Relaxed crystal structures

RbMn4S8 (R-3m), relaxed in r2SCAN:
{"group": "R-3m", "cell": {"a": 6.79, "c": 24.722}, "sites": [["Rb", "3a", 0, 0, 0], ["Mn", "3b", 0, 0, 0.5], ["Mn", "9d", 0.5, 0, 0.5], ["S", "6c", 0, 0, 0.2194], ["S", "18h", 0.1699, 0.8301, 0.5531]]}

CsTi4S8 (R-3m), relaxed in r2SCAN:
{"group": "R-3m", "cell": {"a": 6.863, "c": 26.113}, "sites": [["Cs", "3a", 0, 0, 0], ["Ti", "3b", 0, 0, 0.5], ["Ti", "9d", 0.5, 0, 0.5], ["S", "6c", 0, 0, 0.2208], ["S", "18h", 0.1661, 0.8339, 0.5541]]}

RbMn4Se8 (R-3m), relaxed in r2SCAN:
{"group": "R-3m", "cell": {"a": 7.19, "c": 25.76}, "sites": [["Rb", "3a", 0, 0, 0], ["Mn", "3b", 0, 0, 0.5], ["Mn", "9d", 0.5, 0, 0.5], ["Se", "6c", 0, 0, 0.221], ["Se", "18h", 0.1683, 0.8317, 0.5545]]}

RbMn4Se8 (R-3m), relaxed in r2SCAN+U:
{"group": "R-3m", "cell": {"a": 7.306, "c": 25.726}, "sites": [["Rb", "3a", 0, 0, 0], ["Mn", "3b", 0, 0, 0.5], ["Mn", "9d", 0.5, 0, 0.5], ["Se", "6c", 0, 0, 0.2216], ["Se", "18h", 0.1682, 0.8318, 0.5551]]}

TlMn4S8 (R-3m), relaxed in r2SCAN:
{"group": "R-3m", "cell": {"a": 6.815, "c": 22.96}, "sites": [["Tl", "3a", 0, 0, 0], ["Mn", "3b", 0, 0, 0.5], ["Mn", "9d", 0.5, 0, 0.5], ["S", "6c", 0, 0, 0.2237], ["S", "18h", 0.1669, 0.8331, 0.5574]]}

TlTi4S8 (R-3m), relaxed in r2SCAN:
{"group": "R-3m", "cell": {"a": 6.857, "c": 23.399}, "sites": [["Tl", "3a", 0, 0, 0], ["Ti", "3b", 0, 0, 0.5], ["Ti", "9d", 0.5, 0, 0.5], ["S", "6c", 0, 0, 0.2269], ["S", "18h", 0.1661, 0.8339, 0.5606]]}

CsMn4S8 (R-3m), relaxed in r2SCAN:
{"group": "R-3m", "cell": {"a": 6.792, "c": 25.987}, "sites": [["Cs", "3a", 0, 0, 0], ["Mn", "3b", 0, 0, 0.5], ["Mn", "9d", 0.5, 0, 0.5], ["S", "6c", 0, 0, 0.2169], ["S", "18h", 0.1698, 0.8302, 0.5504]]}

KTi4S8 (R-3m), relaxed in r2SCAN:
{"group": "R-3m", "cell": {"a": 6.861, "c": 23.752}, "sites": [["K", "3a", 0, 0, 0], ["Ti", "3b", 0, 0, 0.5], ["Ti", "9d", 0.5, 0, 0.5], ["S", "6c", 0, 0, 0.226], ["S", "18h", 0.166, 0.834, 0.5596]]}
